Relaxed structures from a DFT study of SiCl adsorbed on Ni/Si-terminated NiSi(111) precovered with 13.0 Si per nm²

They can include metastable forms and reference structures, such as a clean host or a free molecule. Learned potentials proposed many of the starting structures, and made any amorphous part.

A slab (ClNi42Si64), relaxed in rev-vdW-DF2 with the first 51 atoms held:
107
Lattice="12.2077 0 0 -3.6401 9.4845 0 0 0 27.5" pbc="T T F"
Si 10.925 0.632 6
Si 5.643 3.794 6
Si 0.36 6.955 6
Ni 10.224 2.833 6.214
Ni 4.942 5.995 6.214
Ni -0.341 9.156 6.214
Si 5.426 0.475 6.349
Si 0.144 3.637 6.349
Si 7.069 6.798 6.349
Si 1.746 1.488 6.425
Si 8.671 4.65 6.425
Si 3.389 7.811 6.425
Ni 3.874 2.291 6.56
Ni -1.409 5.453 6.56
Ni 5.516 8.614 6.56
Si 8.455 1.331 6.774
Si 3.172 4.492 6.774
Si -2.11 7.654 6.774
Ni 6.365 2.25 7.511
Ni 1.083 5.412 7.511
Ni 8.008 8.573 7.511
Ni -0.119 1.743 7.78
Ni 6.806 4.905 7.78
Ni 1.523 8.066 7.78
Si 9.998 2.662 8.517
Si 4.716 5.824 8.517
Si -0.567 8.985 8.517
Ni 2.372 1.702 8.731
Ni 9.297 4.863 8.731
Ni 4.015 8.025 8.731
Si 6.102 0.357 8.942
Si 4.499 2.505 8.866
Si 0.82 3.518 8.942
Si -0.783 5.667 8.866
Si 7.745 6.68 8.942
Si 6.142 8.828 8.866
Ni 8.229 1.16 9.077
Ni 2.947 4.321 9.077
Ni -2.336 7.483 9.077
Si 0.603 0.2 9.291
Si 7.528 3.361 9.291
Si 2.246 6.522 9.291
Ni 10.721 1.119 10.028
Ni 5.438 4.28 10.028
Ni 0.156 7.441 10.028
Ni 4.236 0.612 10.296
Ni -1.046 3.773 10.296
Ni 5.879 6.934 10.296
Si 2.147 1.531 11.033
Si 9.072 4.692 11.033
Si 3.789 7.854 11.033
Ni 6.69 0.572 11.286
Si 8.838 1.341 11.347
Ni 1.406 3.746 11.253
Si 3.555 4.494 11.346
Ni 8.331 6.901 11.308
Si -1.735 7.666 11.357
Si 5.189 2.385 11.475
Si -0.135 5.548 11.49
Si 6.84 8.711 11.475
Ni 2.002 6.318 11.624
Ni 0.385 0.017 11.651
Ni 7.308 3.164 11.651
Si -0.296 2.233 11.756
Si 6.631 5.38 11.785
Si 1.339 8.539 11.79
Ni 9.794 3.115 12.506
Ni 4.505 6.254 12.518
Ni -0.774 9.429 12.505
Ni 3.299 2.589 12.762
Ni -2.016 5.793 12.815
Ni 4.959 8.914 12.767
Si 1.29 3.437 13.638
Si 6.594 0.169 13.673
Si 9.519 1.179 13.849
Si 4.271 4.286 13.847
Si 8.192 6.538 13.804
Ni 5.83 2.418 13.939
Ni 0.453 5.66 13.922
Si 2.688 6.494 13.911
Si -1.081 7.532 13.901
Ni 7.468 8.844 13.896
Si 1.177 0.324 14.029
Ni -0.533 1.97 13.989
Ni 6.419 5.02 14.042
Si 8.103 3.385 14.062
Ni 1.123 8.19 14.059
Si 3.939 0.985 14.281
Si -1.438 4.19 14.331
Si 5.603 7.303 14.257
Si 6.502 1.315 15.938
Si 0.686 2.345 15.923
Si 1.153 4.683 15.911
Si 11.003 0.835 16.006
Si 3.501 4.975 16.004
Si 8.123 8.039 15.952
Si 2.415 8.468 15.982
Si 8.814 1.768 16.087
Si 5.474 3.521 16.05
Si 0.395 7.029 16.102
Si -1.734 8.2 16.117
Si 2.582 0.97 16.239
Si 7.263 5.034 16.21
Si 9.398 4.027 16.323
Si 4.407 7.144 16.334
Si 6.565 6.962 17.333
Cl 6.992 7.075 19.37

A slab (ClNi42Si64), relaxed in rev-vdW-DF2 with the first 51 atoms held:
107
Lattice="12.2077 0 0 -3.6401 9.4845 0 0 0 27.5" pbc="T T F"
Si 10.925 0.632 6
Si 5.643 3.794 6
Si 0.36 6.955 6
Ni 10.224 2.833 6.214
Ni 4.942 5.995 6.214
Ni -0.341 9.156 6.214
Si 5.426 0.475 6.349
Si 0.144 3.637 6.349
Si 7.069 6.798 6.349
Si 1.746 1.488 6.425
Si 8.671 4.65 6.425
Si 3.389 7.811 6.425
Ni 3.874 2.291 6.56
Ni -1.409 5.453 6.56
Ni 5.516 8.614 6.56
Si 8.455 1.331 6.774
Si 3.172 4.492 6.774
Si -2.11 7.654 6.774
Ni 6.365 2.25 7.511
Ni 1.083 5.412 7.511
Ni 8.008 8.573 7.511
Ni -0.119 1.743 7.78
Ni 6.806 4.905 7.78
Ni 1.523 8.066 7.78
Si 9.998 2.662 8.517
Si 4.716 5.824 8.517
Si -0.567 8.985 8.517
Ni 2.372 1.702 8.731
Ni 9.297 4.863 8.731
Ni 4.015 8.025 8.731
Si 6.102 0.357 8.942
Si 4.499 2.505 8.866
Si 0.82 3.518 8.942
Si -0.783 5.667 8.866
Si 7.745 6.68 8.942
Si 6.142 8.828 8.866
Ni 8.229 1.16 9.077
Ni 2.947 4.321 9.077
Ni -2.336 7.483 9.077
Si 0.603 0.2 9.291
Si 7.528 3.361 9.291
Si 2.246 6.522 9.291
Ni 10.721 1.119 10.028
Ni 5.438 4.28 10.028
Ni 0.156 7.441 10.028
Ni 4.236 0.612 10.296
Ni -1.046 3.773 10.296
Ni 5.879 6.934 10.296
Si 2.147 1.531 11.033
Si 9.072 4.692 11.033
Si 3.789 7.854 11.033
Ni 8.343 6.894 11.246
Ni 6.677 0.574 11.281
Si 8.834 1.355 11.346
Ni 1.411 3.74 11.266
Si 3.552 4.506 11.357
Si -1.728 7.678 11.354
Si 5.159 2.387 11.488
Si -0.112 5.547 11.485
Si 6.834 8.714 11.495
Ni 7.29 3.167 11.643
Ni 2.009 6.326 11.633
Ni 0.373 0.02 11.684
Si 6.61 5.385 11.749
Si -0.305 2.232 11.764
Si 1.327 8.549 11.807
Ni 9.797 3.131 12.534
Ni 4.5 6.277 12.525
Ni -0.797 9.428 12.536
Ni 3.278 2.614 12.803
Ni -1.978 5.777 12.787
Ni 4.937 8.939 12.768
Si 8.18 6.588 13.589
Si 6.572 0.243 13.687
Si 1.261 3.429 13.666
Si 9.515 1.167 13.843
Ni 5.732 2.479 13.923
Si 8 3.336 13.932
Si 4.231 4.346 13.888
Ni 0.479 5.664 13.936
Si 2.701 6.529 13.937
Si -1.083 7.508 13.931
Ni -0.526 1.93 14.005
Ni 6.414 5.03 13.985
Si 1.142 0.264 14.093
Ni 1.112 8.236 14.082
Ni 7.487 8.816 14.07
Si 3.875 1.007 14.329
Si 5.595 7.341 14.267
Si -1.418 4.194 14.363
Si 7.81 5.231 15.802
Si 6.388 1.512 15.939
Si 1.214 4.686 15.931
Si 10.711 0.875 16.013
Si 8.675 2.127 15.974
Si 0.52 2.345 16.03
Si 8.148 7.568 15.971
Si 2.375 8.625 15.983
Si 5.681 3.915 16.062
Si 3.568 5.137 16.079
Si 0.434 7.029 16.113
Si 2.392 0.891 16.208
Si -1.754 8.075 16.178
Si 4.381 7.392 16.317
Si 9.769 4.163 16.575
Si 6.372 8.411 17.265
Cl 6.573 8.627 19.336
